Relaxed crystal structures

Sr3Fe2MoO9 (C2/m), relaxed in r2SCAN+U:
{"group": "C2/m", "cell": {"a": 17.563, "b": 7.934, "c": 5.549, "beta": 108.28}, "sites": [["Sr", "4g", 0, 0.2345, 0], ["Sr", "8j", 0.1598, 0.2417, 0.6571], ["Fe", "2c", 0, 0, 0.5], ["Fe", "2d", 0, 0.5, 0.5], ["Fe", "4i", 0.164, 0, 0.1633], ["Mo", "4i", 0.3325, 0, 0.8351], ["O", "4h", 0, 0.2555, 0.5], ["O", "4i", 0.0777, 0, 0.3046], ["O", "4i", 0.094, 0, 0.8226], ["O", "4i", 0.2424, 0, 0.5354], ["O", "4i", 0.2662, 0, 0.0486], ["O", "4i", 0.4017, 0, 0.6267], ["O", "4i", 0.4257, 0, 0.1281], ["O", "8j", 0.1699, 0.2583, 0.1692]]}

YFeO3 (P63cm), relaxed in r2SCAN+U:
{"group": "P6_3cm", "cell": {"a": 6.075, "c": 11.754}, "sites": [["Y", "2a", 0, 0, 0.273], ["Y", "4b", "1/3", "2/3", 0.2305], ["Fe", "6c", 0.3341, 0, -0.0023], ["O", "6c", 0.3065, 0, 0.1616], ["O", "6c", 0.6403, 0, 0.3349], ["O", "2a", 0, 0, 0.4756], ["O", "4b", "1/3", "2/3", 0.0159]]}

FeNbO4 (C2/m), relaxed in r2SCAN+U:
{"group": "C2/m", "cell": {"a": 12.549, "b": 3.838, "c": 6.694, "beta": 107.55}, "sites": [["Fe", "4i", 0.1985, 0, 0.3103], ["Nb", "4i", 0.1032, 0, 0.7279], ["O", "4i", 0.137, 0, 0.0091], ["O", "4i", 0.2568, 0, 0.6472], ["O", "4i", 0.054, 0, 0.3657], ["O", "4i", 0.3651, 0, 0.2988]]}

FeTiTaO6 (Fdd2), relaxed in r2SCAN+U:
{"group": "Fdd2", "cell": {"a": 5.402, "b": 9.908, "c": 16.219}, "sites": [["Fe", "8a", 0, 0, 0], ["Ti", "8a", 0, 0, 0.3336], ["Ta", "8a", 0, 0, 0.6665], ["O", "16b", -0.0007, 0.2074, 0], ["O", "16b", -0.0021, 0.2027, 0.3337], ["O", "16b", 0.0031, 0.2046, 0.665]]}

FeNbO4 (Pmma), relaxed in r2SCAN+U:
{"group": "Pmma", "cell": {"a": 3.805, "b": 3.897, "c": 10.127}, "sites": [["Fe", "2e", 0.25, 0, 0.1082], ["Nb", "2f", 0.25, 0.5, 0.3608], ["O", "2e", 0.25, 0, 0.9145], ["O", "2e", 0.25, 0, 0.3487], ["O", "2f", 0.25, 0.5, 0.1773], ["O", "2f", 0.25, 0.5, 0.5824]]}

FeTiTaO6 (C2/m), relaxed in r2SCAN+U:
{"group": "I2/m", "cell": {"a": 11.537, "b": 3.812, "c": 9.911, "beta": 89.74}, "sites": [["Fe", "4i", 0.25, 0, 0.1399], ["Ta", "4i", 0.9123, 0, 0.1259], ["Ti", "4i", 0.5819, 0, 0.1114], ["O", "4i", 0.2508, 0, 0.3373], ["O", "4i", 0.2495, 0, 0.9074], ["O", "4i", 0.9184, 0, 0.3329], ["O", "4i", 0.9192, 0, 0.9237], ["O", "4i", 0.5798, 0, 0.3278], ["O", "4i", 0.5812, 0, 0.9228]]}

FeTaO4 (Pmma), relaxed in r2SCAN+U:
{"group": "Pmma", "cell": {"a": 3.813, "b": 3.887, "c": 10.141}, "sites": [["Fe", "2e", 0.25, 0, 0.1076], ["Ta", "2f", 0.25, 0.5, 0.3625], ["O", "2e", 0.25, 0, 0.9146], ["O", "2e", 0.25, 0, 0.353], ["O", "2f", 0.25, 0.5, 0.1786], ["O", "2f", 0.25, 0.5, 0.5818]]}

FeTi3TaO10 (C2/m), relaxed in r2SCAN+U:
{"group": "I2/m", "cell": {"a": 19.13, "b": 3.803, "c": 9.769, "beta": 89.76}, "sites": [["Fe", "4i", 0.25, 0, 0.1391], ["Ta", "4i", 0.8478, 0, 0.1234], ["Ti", "4i", 0.648, 0, 0.1104], ["Ti", "4i", 0.0496, 0, 0.1278], ["Ti", "4i", 0.4502, 0, 0.1262], ["O", "4i", 0.2509, 0, 0.3392], ["O", "4i", 0.2502, 0, 0.9074], ["O", "4i", 0.8521, 0, 0.3345], ["O", "4i", 0.8533, 0, 0.9224], ["O", "4i", 0.6475, 0, 0.3291], ["O", "4i", 0.6471, 0, 0.9205], ["O", "4i", 0.0494, 0, 0.3301], ["O", "4i", 0.049, 0, 0.9181], ["O", "4i", 0.4508, 0, 0.3299], ["O", "4i", 0.4511, 0, 0.9192]]}

FeTi2TaO8 (Pmma), relaxed in r2SCAN+U:
{"group": "Pmma", "cell": {"a": 3.789, "b": 3.853, "c": 19.756}, "sites": [["Fe", "2e", 0.25, 0, 0.0557], ["Ta", "2f", 0.25, 0.5, 0.1887], ["Ti", "2f", 0.25, 0.5, 0.6788], ["Ti", "2e", 0.25, 0, 0.5609], ["O", "2e", 0.25, 0, 0.9562], ["O", "2e", 0.25, 0, 0.183], ["O", "2f", 0.25, 0.5, 0.0937], ["O", "2f", 0.25, 0.5, 0.2994], ["O", "2f", 0.25, 0.5, 0.7826], ["O", "2f", 0.25, 0.5, 0.5803], ["O", "2e", 0.25, 0, 0.6598], ["O", "2e", 0.25, 0, 0.4599]]}

FeTiTaO6 (Ima2), relaxed in r2SCAN+U:
{"group": "Ima2", "cell": {"a": 3.802, "b": 9.899, "c": 11.572}, "sites": [["Fe", "4b", 0.25, 0.11, 0], ["Ta", "4b", 0.25, 0.1399, 0.3298], ["Ti", "4b", 0.25, 0.1224, 0.6585], ["O", "4b", 0.25, 0.9123, -0.0007], ["O", "4b", 0.25, 0.3434, -0.0044], ["O", "4b", 0.25, 0.9193, 0.3255], ["O", "4b", 0.25, 0.3323, 0.3277], ["O", "4b", 0.25, 0.9202, 0.6631], ["O", "4b", 0.25, 0.3232, 0.6651]]}

Fe2W2O9 (Cmmm), relaxed in r2SCAN:
{"group": "Cmmm", "cell": {"a": 22.634, "b": 3.787, "c": 3.797}, "sites": [["Fe", "4g", 0.2013, 0, 0], ["W", "4h", 0.0843, 0, 0.5], ["O", "2d", 0, 0, 0.5], ["O", "4h", 0.1682, 0, 0.5], ["O", "4g", 0.0895, 0, 0], ["O", "4h", 0.4185, 0, 0.5], ["O", "4g", 0.2874, 0, 0]]}

FeTi3TaO10 (Imma), relaxed in r2SCAN+U:
{"group": "Imma", "cell": {"a": 3.842, "b": 3.787, "c": 49.11}, "sites": [["Fe", "4e", 0, 0.25, 0.0224], ["Ta", "4e", 0, 0.25, 0.4238], ["Ti", "4e", 0, 0.25, 0.6295], ["Ti", "4e", 0, 0.25, 0.8229], ["Ti", "4e", 0, 0.25, 0.2261], ["O", "4e", 0, 0.25, 0.9824], ["O", "4e", 0, 0.25, 0.0738], ["O", "4e", 0, 0.25, 0.4621], ["O", "4e", 0, 0.25, 0.3793], ["O", "4e", 0, 0.25, 0.5878], ["O", "4e", 0, 0.25, 0.6692], ["O", "4e", 0, 0.25, 0.8628], ["O", "4e", 0, 0.25, 0.7823], ["O", "4e", 0, 0.25, 0.1855], ["O", "4e", 0, 0.25, 0.2661]]}

FeTi3TaO10 (Imma), relaxed in HSE06:
{"group": "Imma", "cell": {"a": 3.827, "b": 3.766, "c": 49.108}, "sites": [["Fe", "4e", 0, 0.25, 0.0224], ["Ta", "4e", 0, 0.25, 0.4234], ["Ti", "4e", 0, 0.25, 0.63], ["Ti", "4e", 0, 0.25, 0.8227], ["Ti", "4e", 0, 0.25, 0.2262], ["O", "4e", 0, 0.25, 0.9825], ["O", "4e", 0, 0.25, 0.0742], ["O", "4e", 0, 0.25, 0.4616], ["O", "4e", 0, 0.25, 0.3789], ["O", "4e", 0, 0.25, 0.5885], ["O", "4e", 0, 0.25, 0.6694], ["O", "4e", 0, 0.25, 0.8622], ["O", "4e", 0, 0.25, 0.7822], ["O", "4e", 0, 0.25, 0.1858], ["O", "4e", 0, 0.25, 0.2659]]}

FeTi3TaO10 (P42nm), relaxed in r2SCAN+U:
{"group": "P4_2nm", "cell": {"a": 4.632, "c": 15.006}, "sites": [["Fe", "2a", 0, 0, 0], ["Ti", "2a", 0, 0, 0.2018], ["Ti", "2a", 0, 0, 0.3979], ["Ta", "2a", 0, 0, 0.6002], ["Ti", "2a", 0, 0, 0.8064], ["O", "4c", 0.3068, 0.3068, -0.0004], ["O", "4c", 0.3027, 0.3027, 0.2009], ["O", "4c", 0.3014, 0.3014, 0.3969], ["O", "4c", 0.3031, 0.3031, 0.6038], ["O", "4c", 0.305, 0.305, 0.7999]]}

FeTi3TaO10 (Fdd2), relaxed in r2SCAN+U:
{"group": "Fdd2", "cell": {"a": 5.385, "b": 9.78, "c": 26.955}, "sites": [["Fe", "8a", 0, 0, 0], ["Ta", "8a", 0, 0, 0.1994], ["Ti", "8a", 0, 0, 0.3984], ["Ti", "8a", 0, 0, 0.596], ["Ti", "8a", 0, 0, 0.8006], ["O", "16b", 0.0012, 0.2094, -0.0009], ["O", "16b", -0.003, 0.2055, 0.1978], ["O", "16b", -0.0013, 0.2052, 0.3984], ["O", "16b", 0.0013, 0.206, 0.5987], ["O", "16b", 0.0029, 0.2034, 0.7999]]}
